Relaxed crystal structures

AgNi4O8 (I4/m), relaxed in r2SCAN:
{"group": "I4/m", "cell": {"a": 9.381, "c": 2.85}, "sites": [["Ag", "2a", 0, 0, 0], ["Ni", "8h", 0.3513, 0.1678, 0], ["O", "8h", 0.1505, 0.197, 0], ["O", "8h", 0.5454, 0.1708, 0]]}

CaNiO3 (Pnma), relaxed in r2SCAN:
{"group": "Pnma", "cell": {"a": 5.243, "b": 7.37, "c": 5.204}, "sites": [["Ca", "4c", 0.049, 0.25, 0.9899], ["Ni", "4b", 0, 0, 0.5], ["O", "4c", 0.4887, 0.25, 0.0776], ["O", "8d", 0.2932, 0.0392, 0.7051]]}

La3Ni4O12 (R-3c), relaxed in r2SCAN:
{"group": "R-3c", "cell": {"a": 10.709, "c": 13.094}, "sites": [["La", "18e", 0.5012, 0, 0.25], ["Ni", "6b", 0, 0, 0], ["Ni", "18d", 0.5, 0, 0], ["O", "18e", 0.2671, 0, 0.25], ["O", "18e", 0.7427, 0, 0.25], ["O", "36f", 0.2539, 0.4917, 0.2417]]}

Sr2NiO4 (I4/mmm), relaxed in r2SCAN:
{"group": "I4/mmm", "cell": {"a": 3.795, "c": 12.345}, "sites": [["Sr", "4e", 0, 0, 0.358], ["Ni", "2a", 0, 0, 0], ["O", "4c", 0, 0.5, 0], ["O", "4e", 0, 0, 0.1551]]}

Sr2NiO4 (I4/mmm), relaxed in r2SCAN+U:
{"group": "I4/mmm", "cell": {"a": 3.83, "c": 12.307}, "sites": [["Sr", "4e", 0, 0, 0.359], ["Ni", "2a", 0, 0, 0], ["O", "4c", 0, 0.5, 0], ["O", "4e", 0, 0, 0.1559]]}

Sr2NiO4 (Pbam), relaxed in r2SCAN:
{"group": "Pbam", "cell": {"a": 6.026, "b": 9.629, "c": 3.197}, "sites": [["Sr", "4h", 0.0787, 0.3202, 0.5], ["Ni", "2a", 0, 0, 0], ["O", "4h", 0.1882, 0.0505, 0.5], ["O", "4g", 0.3783, 0.322, 0]]}

Sr2NiO4 (Pnma), relaxed in r2SCAN:
{"group": "Pnma", "cell": {"a": 7.191, "b": 5.641, "c": 10.053}, "sites": [["Sr", "4c", 0.6329, 0.25, 0.433], ["Sr", "4c", 0.9916, 0.25, 0.6909], ["Ni", "4c", 0.2118, 0.25, 0.4204], ["O", "4c", 0.9693, 0.25, 0.4261], ["O", "4c", 0.3166, 0.25, 0.5864], ["O", "8d", 0.3185, 0.996, 0.3482]]}
